Relaxed structures from a DFT study of an N vacancy near the interface of Si3N4 on Si(001)

They can include metastable forms and reference structures, such as a clean host or a free molecule. Learned potentials proposed many of the starting structures, and made any amorphous part.

A reaction's end (H20N71Si163, charge +1), relaxed in r2SCAN:
254
Lattice="11.5491 0 0 0 11.5491 0 0.5542 0.4135 28.1478" pbc="T T T"
N 6.848 3.502 0.02
N 11.382 5.042 0.06
Si 6.579 8.907 0.086
H 0.076 6.009 0.242
N 6.597 10.587 0.199
N 4.021 3.947 0.465
N 4.16 0.15 0.614
Si 9.736 0.435 0.836
Si 9.92 4.543 0.967
Si 9.726 8.436 0.982
Si 2.46 3.472 1.153
Si 5.628 3.779 1.21
Si 2.808 7.717 1.334
Si 2.542 11.498 1.272
Si 5.65 11.372 1.46
Si 5.202 7.804 1.567
Si 9.979 2.362 2.224
Si 2.111 5.66 2.349
Si 9.764 6.365 2.378
Si 5.878 5.779 2.517
Si 9.629 10.177 2.494
Si 5.987 1.9 2.58
Si 2.151 9.618 2.597
Si 2.269 1.806 2.708
Si 5.711 9.639 2.966
Si 8.035 2.154 3.72
Si 0.174 6.042 3.707
Si 0.204 2.143 3.796
Si 7.867 6.035 3.774
Si 0.09 9.867 3.781
Si 3.956 5.755 3.89
Si 7.824 9.83 3.967
Si 4.144 1.923 4.061
Si 3.827 9.716 4.239
Si 0.179 4.101 5.117
Si 7.925 4.067 5.117
Si 0.157 7.911 5.148
Si 0.159 0.216 5.196
Si 7.889 0.263 5.224
Si 7.849 7.869 5.248
Si 4.039 3.917 5.307
Si 3.939 7.68 5.325
Si 3.997 0.114 5.496
Si 9.822 4.053 6.518
Si 9.802 0.175 6.599
Si 2.056 4.026 6.568
Si 6.015 4.026 6.559
Si 2.012 7.833 6.614
Si 5.923 7.828 6.598
Si 9.802 7.848 6.558
Si 2.005 0.196 6.688
Si 6.007 0.181 6.681
Si 9.805 2.146 7.914
Si 9.806 5.941 7.938
Si 9.798 9.763 7.946
Si 2.03 2.148 7.984
Si 5.969 2.143 7.975
Si 2.046 5.926 7.961
Si 5.961 5.926 7.957
Si 5.964 9.749 7.966
Si 2.061 9.759 7.966
Si 11.678 2.149 9.345
Si 4 2.154 9.288
Si 7.901 2.15 9.309
Si 7.879 5.948 9.307
Si 11.704 5.931 9.335
Si 4.001 5.956 9.28
Si 7.876 9.736 9.33
Si 11.711 9.74 9.34
Si 4.011 9.772 9.295
Si 4.008 0.183 10.582
Si 7.882 0.182 10.587
Si 11.713 0.169 10.61
Si 3.989 4.071 10.671
Si 7.872 4.067 10.705
Si 11.709 4.062 10.733
Si 4.006 7.848 10.689
Si 7.864 7.82 10.73
Si 11.718 7.819 10.739
Si 2.096 0.205 11.944
Si 5.941 0.222 11.904
Si 9.794 11.667 11.94
Si 5.905 4.091 12.028
Si 2.103 4.085 12.085
Si 9.79 4.08 12.076
Si 2.111 7.836 12.111
Si 5.909 7.835 12.088
Si 9.786 7.793 12.097
Si 9.815 2.057 13.225
Si 2.138 2.107 13.335
Si 5.876 2.129 13.286
Si 9.782 9.769 13.342
Si 2.066 9.86 13.32
Si 5.97 9.876 13.264
Si 5.872 5.92 13.543
Si 2.128 5.938 13.588
Si 9.794 5.928 13.578
Si 7.864 2.016 14.471
Si 11.719 2.032 14.572
Si 4.042 10.026 14.558
Si 7.85 9.748 14.67
Si 11.694 9.792 14.695
Si 4.022 2.199 14.762
Si 7.802 5.864 14.899
Si 11.751 5.941 14.973
Si 4.016 5.94 15.096
Si 7.847 11.747 15.897
Si 7.9 3.738 16.003
Si 4.096 8.23 15.969
Si 11.638 11.738 16.002
Si 3.997 0.294 16.104
Si 11.704 3.803 16.072
Si 7.752 7.875 16.142
Si 11.816 7.998 16.228
Si 3.979 3.819 16.533
H 9.587 9.809 17.132
Si 9.679 0.688 17.263
Si 9.792 3.154 17.266
Si 9.722 8.319 17.295
Si 6.016 11.721 17.345
Si 1.984 0.259 17.385
Si 5.891 8.565 17.442
Si 2.32 8.719 17.372
Si 6.198 3.241 17.539
Si 1.791 3.324 17.702
N 6.101 10.172 18.144
N 2.105 10.277 18.255
N 6.26 1.562 18.46
N 1.633 1.662 18.47
N 2.724 7.49 18.536
N 6.711 4.429 18.778
N 5.612 7.496 18.779
H 6.881 10.136 18.813
N 9.786 3.994 18.871
N 1.305 4.541 18.907
H 11.546 7.226 18.916
H 6.437 7.093 19.208
N 3.956 5.185 19.303
Si 4.134 6.918 19.384
N 11.14 9.901 19.426
Si 9.938 11.165 19.373
Si 1.324 7.38 19.543
Si 8.213 4.155 19.625
Si 9.829 8.728 19.6
Si 11.319 4.256 19.747
Si 1.25 10.172 19.791
Si 5.373 4.437 19.89
Si 0.788 1.38 20.032
H 5.039 2.942 20.036
N 8.758 10.1 20.109
N 10.677 0.874 20.207
Si 6.456 1.654 20.17
Si 2.446 4.926 20.205
H 10.074 1.663 20.399
N 7.649 2.754 20.612
N 0.492 2.934 20.636
N 1.629 8.761 20.57
N 1.724 6.35 20.797
N 1.603 11.559 20.805
H 6.192 8.854 20.888
H 4.029 10.251 20.87
N 9.307 7.786 20.981
N 8.38 5.101 21.069
N 4.14 7.168 21.166
N 10.938 5.067 21.264
N 5.736 5.066 21.435
N 5.934 0.685 21.492
H 6.616 5.568 21.512
Si 2.569 7.726 21.532
Si 8.383 9.253 21.601
N 3.1 4.348 21.713
Si 9.613 6.181 21.684
N 6.646 9.298 21.686
H 5.283 3.111 21.942
N 4.014 10.411 21.88
Si 11.236 3.476 22.028
Si 8.277 3.641 21.985
Si 4.299 5.671 22.131
Si 2.67 11.482 22.222
N 3.226 1.577 22.332
N 9.739 2.767 22.316
Si 5.706 10.594 22.304
Si 4.941 1.811 22.434
H 11.611 8.746 22.492
Si 2.524 3.104 22.788
H 11.047 11.529 22.82
N 11.319 7.947 23.044
N 2.423 8.075 23.117
N 0.832 3.022 23.184
N 8.985 9.541 23.237
N 9.29 6.418 23.414
N 7.969 3.819 23.682
N 4.264 5.886 23.844
Si 9.834 8.08 23.837
N 2.12 10.843 23.804
N 10.912 11.511 23.83
N 8.227 0.927 23.892
Si 9.088 2.408 23.87
Si 1.122 7.412 23.933
N 1.393 5.765 24.048
N 6.104 10.777 24.008
N 5.431 1.876 24.058
H 4.46 7.929 24.185
Si 9.254 11.071 24.213
N 3.12 3.495 24.335
Si 2.679 9.241 24.32
H 0.636 5.249 24.494
Si 8.391 5.332 24.479
Si 6.635 0.799 24.579
Si 2.856 5.173 24.71
N 4.316 8.805 24.677
Si 11.999 2.738 24.819
Si 0.823 11.535 24.792
N 7.041 6.295 24.879
N 10.284 2.534 25.009
Si 5.497 5.628 25.008
Si 4.451 2.769 25.165
N 1.415 8.418 25.325
Si 5.572 9.735 25.298
N 1.299 1.489 25.546
N 10.11 8.385 25.555
N 5.232 4.14 25.807
N 11.95 4.088 25.87
N 8.828 10.816 25.886
N 9.107 4.872 25.998
Si 10.31 3.72 26.219
N 11.92 10.699 26.161
N 6.601 0.941 26.293
N 6.989 8.823 26.288
Si 11.678 9.022 26.271
N 3.913 1.738 26.419
Si 6.762 7.064 26.443
Si 8.826 9.197 26.369
N 2.814 5.319 26.452
N 5.176 6.527 26.542
N 4.735 10.561 26.508
Si 2.281 1.716 26.991
H 4.02 10.013 26.97
Si 5.024 0.598 27.052
Si 1.406 4.583 27.141
Si 4.433 5.076 27.073
Si 8.031 11.891 27.113
H 10.259 3.221 27.59
Si 8.573 5.053 27.676
N 7.774 6.551 27.685
Si 12.003 11.053 27.848
N 9.064 1.311 27.935
N 2.022 3.197 27.951
H 2.989 8.319 28.049
N 11.609 9.224 28.035
N 2.03 11.875 28.027
H 7.748 2.949 28.132
H 8.371 7.274 28.078
N 8.854 8.95 28.071

A reaction's end (H20N71Si163, charge +1), relaxed in HSE06:
254
Lattice="11.5491 0 0 0 11.5491 0 0.5542 0.4135 28.1478" pbc="T T T"
N 6.856 3.539 0.031
Si 6.564 8.946 0.044
N 11.399 5.017 0.098
N 6.547 10.632 0.126
H 0.086 5.986 0.263
N 4.035 3.966 0.473
N 4.152 0.204 0.581
Si 9.715 0.451 0.814
Si 9.921 4.55 0.986
Si 9.722 8.467 0.962
Si 2.481 3.478 1.153
Si 5.638 3.809 1.219
Si 2.542 11.52 1.249
Si 2.818 7.729 1.348
Si 5.641 11.408 1.424
Si 5.212 7.832 1.558
Si 9.965 2.365 2.225
Si 2.122 5.668 2.353
Si 9.77 6.388 2.374
Si 5.887 5.809 2.519
Si 9.634 10.198 2.484
Si 5.985 1.92 2.578
Si 2.165 9.641 2.591
Si 2.267 1.813 2.707
Si 5.718 9.674 2.94
Si 8.03 2.16 3.726
Si 0.181 6.056 3.706
Si 0.199 2.15 3.793
Si 7.876 6.052 3.777
Si 0.099 9.882 3.775
Si 3.964 5.773 3.892
Si 7.828 9.847 3.957
Si 4.143 1.933 4.061
Si 3.841 9.737 4.23
Si 0.177 4.11 5.115
Si 7.926 4.078 5.119
Si 0.163 7.926 5.147
Si 0.161 0.225 5.197
Si 7.891 0.27 5.227
Si 7.852 7.886 5.246
Si 4.043 3.929 5.307
Si 3.946 7.699 5.321
Si 4.002 0.126 5.5
Si 9.823 4.058 6.521
Si 9.805 0.18 6.603
Si 2.057 4.033 6.567
Si 6.017 4.032 6.563
Si 2.017 7.846 6.616
Si 5.926 7.838 6.601
Si 9.806 7.858 6.558
Si 2.007 0.203 6.691
Si 6.011 0.186 6.687
Si 9.806 2.15 7.919
Si 9.806 5.948 7.939
Si 5.973 2.147 7.981
Si 2.032 2.154 7.989
Si 2.047 5.933 7.964
Si 5.963 5.931 7.96
Si 2.061 9.768 7.976
Si 5.966 9.755 7.974
Si 9.799 9.768 7.952
Si 7.904 2.148 9.318
Si 4.002 2.153 9.294
Si 7.88 5.947 9.314
Si 11.702 5.933 9.341
Si 4.003 5.957 9.286
Si 7.877 9.737 9.339
Si 4.012 9.773 9.305
Si 11.679 2.15 9.351
Si 11.709 9.745 9.351
Si 4.008 0.184 10.594
Si 7.883 0.18 10.602
Si 11.707 0.173 10.625
Si 3.992 4.069 10.679
Si 7.873 4.064 10.714
Si 11.706 4.06 10.743
Si 4.007 7.846 10.699
Si 7.863 7.818 10.74
Si 11.716 7.82 10.748
Si 5.941 0.218 11.92
Si 2.094 0.2 11.955
Si 5.908 4.082 12.041
Si 9.79 11.667 11.965
Si 2.103 4.077 12.091
Si 9.787 4.071 12.092
Si 2.11 7.829 12.118
Si 5.91 7.829 12.101
Si 9.784 7.788 12.109
Si 2.132 2.099 13.346
Si 5.873 2.122 13.308
Si 9.796 2.054 13.261
Si 2.064 9.851 13.328
Si 5.969 9.87 13.28
Si 9.782 9.76 13.362
Si 2.129 5.927 13.592
Si 5.875 5.91 13.555
Si 9.793 5.92 13.589
Si 7.845 2.02 14.524
Si 11.715 2.017 14.588
Si 4.037 10.014 14.571
Si 7.849 9.751 14.691
Si 11.7 9.765 14.713
Si 4.013 2.183 14.779
Si 7.805 5.86 14.916
Si 11.752 5.917 14.979
Si 4.015 5.919 15.099
Si 7.838 11.737 15.942
Si 4.117 8.207 15.968
Si 11.633 11.716 16.008
Si 3.996 0.273 16.121
Si 7.87 3.75 16.059
Si 11.695 3.783 16.091
Si 7.766 7.878 16.154
Si 11.839 7.962 16.244
Si 3.974 3.805 16.543
H 9.632 9.8 17.146
Si 9.689 0.673 17.282
Si 9.78 3.142 17.288
Si 9.746 8.304 17.304
Si 2.358 8.642 17.394
Si 6.002 11.714 17.392
Si 1.974 11.761 17.389
Si 5.894 8.53 17.466
Si 6.156 3.252 17.596
Si 1.786 3.292 17.712
N 6.072 10.141 18.183
N 2.099 10.214 18.246
N 1.607 1.624 18.475
N 6.22 1.603 18.461
N 2.787 7.374 18.538
N 5.647 7.357 18.73
N 9.784 3.981 18.888
N 6.647 4.344 18.919
N 1.32 4.506 18.931
H 6.427 6.727 18.875
H 11.598 7.177 18.905
H 6.845 10.108 18.856
H 4.12 11.643 19.282
N 4.02 5 19.425
Si 4.196 6.755 19.388
Si 9.948 11.138 19.387
H 3.777 0.731 19.457
Si 1.379 7.3 19.535
N 11.149 9.869 19.46
Si 9.834 8.703 19.61
Si 8.212 4.103 19.672
Si 11.318 4.237 19.754
Si 1.262 10.118 19.785
Si 0.77 1.353 20.036
N 8.765 10.07 20.101
N 10.67 0.849 20.236
Si 6.318 1.829 20.194
Si 5.361 4.139 20.153
Si 2.461 4.851 20.244
H 10.056 1.628 20.434
N 1.692 8.702 20.535
N 7.723 2.698 20.654
N 0.496 2.914 20.653
N 1.764 6.294 20.819
N 1.596 11.522 20.799
H 4.012 10.208 20.883
N 9.305 7.774 20.995
H 6.176 8.796 20.956
N 8.377 5.087 21.096
N 4.191 7.075 21.172
N 10.94 5.059 21.265
N 5.923 0.699 21.478
Si 2.619 7.674 21.521
H 6.576 5.468 21.615
Si 8.383 9.244 21.593
N 5.75 4.876 21.671
Si 9.604 6.17 21.694
N 6.647 9.312 21.697
N 3.116 4.297 21.769
N 4.016 10.418 21.88
Si 11.239 3.481 22.035
Si 8.29 3.628 22.012
Si 4.307 5.618 22.19
Si 2.653 11.461 22.204
N 3.197 1.593 22.313
Si 4.887 1.768 22.317
Si 5.707 10.614 22.29
N 9.762 2.777 22.354
H 11.609 8.736 22.456
Si 2.49 3.107 22.84
H 11.031 11.578 22.806
N 11.321 7.957 23.034
N 2.436 8.079 23.096
N 0.816 3.034 23.209
N 8.986 9.555 23.225
N 9.293 6.431 23.425
N 8.005 3.825 23.717
Si 9.836 8.095 23.823
N 2.111 10.858 23.785
N 10.902 11.542 23.815
N 8.233 0.955 23.866
N 5.455 2.047 23.887
Si 9.115 2.427 23.898
N 4.235 5.911 23.888
Si 1.127 7.431 23.917
N 6.062 10.856 23.99
N 1.383 5.786 24.076
H 4.461 7.948 24.195
Si 9.246 11.088 24.189
Si 2.683 9.257 24.294
N 3.084 3.515 24.373
Si 6.627 0.882 24.495
H 0.623 5.279 24.52
Si 8.402 5.343 24.494
Si 2.84 5.199 24.746
N 4.324 8.842 24.654
Si 11.992 2.751 24.844
Si 0.812 11.552 24.773
N 7.041 6.297 24.89
Si 5.491 5.646 25.022
N 10.286 2.538 25.059
Si 4.451 2.81 25.13
N 1.416 8.45 25.298
Si 5.576 9.775 25.279
N 1.306 1.494 25.532
N 10.11 8.417 25.54
N 5.227 4.155 25.81
N 11.957 4.097 25.894
N 8.808 10.843 25.855
N 9.123 4.902 26.018
N 11.91 10.722 26.142
N 6.583 1.006 26.215
Si 11.675 9.048 26.249
N 3.926 1.722 26.337
Si 10.315 3.741 26.252
N 6.989 8.847 26.266
Si 6.767 7.084 26.441
Si 8.826 9.229 26.351
N 2.813 5.346 26.481
N 4.751 10.577 26.504
N 5.184 6.538 26.552
Si 5.04 0.618 27.021
Si 2.303 1.718 26.96
H 4.055 10.022 26.981
Si 4.435 5.09 27.084
Si 8.012 11.932 27.057
Si 1.419 4.577 27.163
H 10.263 3.245 27.627
Si 8.58 5.089 27.689
N 7.783 6.589 27.687
Si 11.996 11.076 27.827
N 9.043 1.323 27.913
N 2.067 3.189 27.937
N 11.601 9.253 28.011
N 2.031 11.887 28.005
H 7.752 2.987 28.132
H 8.375 7.318 28.072
H 2.995 8.329 28.065
N 8.844 8.999 28.055

A reaction's end (H20N71Si163, charge +1), relaxed in HSE06:
254
Lattice="11.5491 0 0 0 11.5491 0 0.5542 0.4135 28.1478" pbc="T T T"
N 6.854 3.505 0.028
N 11.392 5.023 0.079
Si 6.573 8.901 0.073
H 0.059 5.999 0.229
N 6.586 10.58 0.195
N 4.028 3.957 0.469
N 4.157 0.151 0.614
Si 9.73 0.428 0.841
Si 9.923 4.534 0.972
Si 9.723 8.44 0.974
Si 2.471 3.475 1.154
Si 5.633 3.783 1.212
Si 2.541 11.5 1.271
Si 2.816 7.716 1.357
Si 5.645 11.367 1.457
Si 5.208 7.804 1.579
Si 9.976 2.356 2.226
Si 2.117 5.656 2.356
Si 9.77 6.364 2.375
Si 5.884 5.778 2.523
Si 9.632 10.174 2.496
Si 5.986 1.898 2.578
Si 2.159 9.623 2.607
Si 2.273 1.808 2.709
Si 5.714 9.64 2.97
Si 8.034 2.151 3.722
Si 0.178 6.041 3.708
Si 0.206 2.143 3.796
Si 7.874 6.035 3.777
Si 0.095 9.866 3.784
Si 3.961 5.755 3.893
Si 7.828 9.831 3.97
Si 4.147 1.923 4.064
Si 3.833 9.721 4.246
Si 0.18 4.1 5.119
Si 7.929 4.066 5.119
Si 0.161 7.911 5.149
Si 0.161 0.217 5.197
Si 7.893 0.263 5.226
Si 7.854 7.869 5.25
Si 4.043 3.918 5.31
Si 3.944 7.68 5.325
Si 4.002 0.117 5.502
Si 9.825 4.051 6.52
Si 9.806 0.175 6.602
Si 2.059 4.026 6.569
Si 6.019 4.027 6.56
Si 2.016 7.834 6.615
Si 5.927 7.829 6.599
Si 9.807 7.848 6.559
Si 2.007 0.198 6.691
Si 6.012 0.182 6.685
Si 9.808 2.146 7.916
Si 9.809 5.941 7.939
Si 9.802 9.763 7.947
Si 2.032 2.15 7.987
Si 5.973 2.145 7.978
Si 2.049 5.927 7.963
Si 5.965 5.927 7.958
Si 2.064 9.76 7.967
Si 5.968 9.75 7.968
Si 4.003 2.155 9.289
Si 7.904 2.152 9.312
Si 11.681 2.15 9.347
Si 7.883 5.949 9.309
Si 11.707 5.933 9.337
Si 4.005 5.958 9.281
Si 7.879 9.737 9.332
Si 11.714 9.741 9.342
Si 4.015 9.772 9.297
Si 4.011 0.184 10.583
Si 7.885 0.183 10.589
Si 11.715 0.17 10.611
Si 3.993 4.073 10.672
Si 7.876 4.069 10.708
Si 11.711 4.063 10.735
Si 4.01 7.848 10.691
Si 7.866 7.821 10.733
Si 11.72 7.82 10.742
Si 2.099 0.206 11.945
Si 5.944 0.223 11.905
Si 9.796 11.669 11.942
Si 5.909 4.093 12.03
Si 2.106 4.086 12.086
Si 9.793 4.083 12.079
Si 2.114 7.836 12.112
Si 5.912 7.835 12.091
Si 9.789 7.794 12.1
Si 9.818 2.059 13.227
Si 2.141 2.108 13.335
Si 5.879 2.13 13.288
Si 9.783 9.771 13.344
Si 2.068 9.861 13.319
Si 5.974 9.877 13.266
Si 5.875 5.92 13.547
Si 2.131 5.938 13.589
Si 9.796 5.929 13.581
Si 7.868 2.019 14.473
Si 11.722 2.035 14.572
Si 4.045 10.027 14.557
Si 7.852 9.752 14.675
Si 11.697 9.794 14.694
Si 4.024 2.198 14.763
Si 7.805 5.865 14.904
Si 11.753 5.942 14.974
Si 4.018 5.936 15.096
Si 7.851 11.753 15.901
Si 7.899 3.736 16.009
Si 4.097 8.229 15.966
Si 11.643 11.741 15.999
Si 4.001 0.294 16.105
Si 11.705 3.804 16.074
Si 7.757 7.88 16.145
Si 11.819 8.001 16.227
Si 3.979 3.817 16.533
H 9.599 9.828 17.126
Si 9.688 0.689 17.26
Si 9.793 3.151 17.27
Si 9.729 8.336 17.294
Si 6.019 11.725 17.349
Si 1.987 0.261 17.384
Si 5.889 8.568 17.441
Si 2.322 8.722 17.369
Si 6.194 3.233 17.546
Si 1.791 3.321 17.704
N 6.11 10.173 18.137
N 2.109 10.278 18.249
N 6.253 1.568 18.466
N 1.637 1.662 18.467
N 2.725 7.488 18.529
N 6.711 4.423 18.779
N 5.604 7.497 18.773
H 6.891 10.135 18.799
N 9.786 3.989 18.873
N 1.305 4.535 18.91
H 11.55 7.239 18.896
H 6.427 7.092 19.197
N 3.956 5.179 19.301
Si 4.129 6.914 19.382
N 11.153 9.897 19.418
Si 9.954 11.162 19.364
Si 1.327 7.382 19.533
Si 8.213 4.153 19.627
Si 9.841 8.73 19.601
Si 11.318 4.25 19.748
Si 1.26 10.173 19.785
Si 5.375 4.437 19.892
Si 0.798 1.379 20.026
H 5.034 2.937 20.041
N 8.778 10.1 20.106
N 10.693 0.87 20.196
Si 6.444 1.676 20.175
Si 2.445 4.927 20.202
H 10.091 1.652 20.414
N 7.644 2.764 20.618
N 0.494 2.931 20.637
N 1.635 8.759 20.561
N 1.72 6.351 20.789
N 1.617 11.56 20.797
H 6.205 8.878 20.887
H 4.028 10.246 20.886
N 9.315 7.792 20.983
N 8.382 5.105 21.068
N 4.134 7.161 21.161
N 10.935 5.061 21.264
N 5.733 5.064 21.433
N 5.928 0.701 21.493
H 6.62 5.549 21.517
Si 2.564 7.72 21.526
Si 8.395 9.262 21.598
N 3.099 4.35 21.71
Si 9.615 6.185 21.687
N 6.66 9.326 21.679
H 5.276 3.122 21.942
N 4.021 10.424 21.889
Si 11.236 3.474 22.027
Si 8.287 3.646 21.985
Si 4.294 5.668 22.126
Si 2.673 11.488 22.222
N 3.224 1.582 22.335
N 9.74 2.761 22.311
Si 5.713 10.613 22.304
Si 4.938 1.819 22.44
H 11.613 8.72 22.477
Si 2.523 3.109 22.788
H 11.042 11.536 22.829
N 11.319 7.933 23.042
N 2.42 8.078 23.111
N 0.834 3.033 23.184
N 8.995 9.55 23.233
N 9.282 6.427 23.413
N 7.986 3.825 23.68
N 4.266 5.884 23.841
Si 9.834 8.086 23.831
N 2.111 10.852 23.797
N 10.907 11.525 23.837
N 8.23 0.934 23.904
Si 9.096 2.412 23.87
Si 1.124 7.413 23.935
N 6.111 10.782 24.009
N 5.433 1.879 24.061
N 1.402 5.769 24.064
H 4.447 7.939 24.192
Si 9.254 11.075 24.218
N 3.119 3.493 24.336
Si 2.672 9.252 24.309
H 0.651 5.253 24.515
Si 8.395 5.335 24.481
Si 6.637 0.802 24.584
Si 2.865 5.17 24.716
N 4.307 8.82 24.674
Si 12.008 2.748 24.82
Si 0.821 11.545 24.792
N 7.04 6.287 24.887
N 10.293 2.551 25.005
Si 5.493 5.628 25.009
Si 4.449 2.766 25.168
N 1.408 8.433 25.314
Si 5.571 9.74 25.297
N 1.302 1.494 25.548
N 10.108 8.397 25.547
N 5.222 4.142 25.805
N 11.957 4.091 25.877
N 8.818 10.816 25.887
N 9.113 4.882 26.001
Si 10.315 3.729 26.222
N 11.919 10.71 26.16
N 6.599 0.941 26.297
N 6.987 8.821 26.289
Si 11.671 9.036 26.261
N 3.915 1.732 26.419
Si 6.762 7.06 26.444
Si 8.823 9.199 26.367
N 2.817 5.318 26.457
N 5.176 6.525 26.538
N 4.742 10.558 26.514
Si 2.285 1.715 26.994
H 4.02 10.012 26.964
Si 5.027 0.594 27.055
Si 1.414 4.577 27.149
Si 4.433 5.074 27.074
Si 8.026 11.887 27.117
H 10.247 3.212 27.589
Si 8.575 5.056 27.677
N 7.771 6.552 27.69
Si 11.998 11.056 27.847
N 9.058 1.3 27.944
N 2.036 3.195 27.955
N 11.6 9.234 28.023
N 2.024 11.877 28.032
H 7.752 2.954 28.138
H 8.37 7.278 28.073
H 2.998 8.318 28.074
N 8.849 8.948 28.066
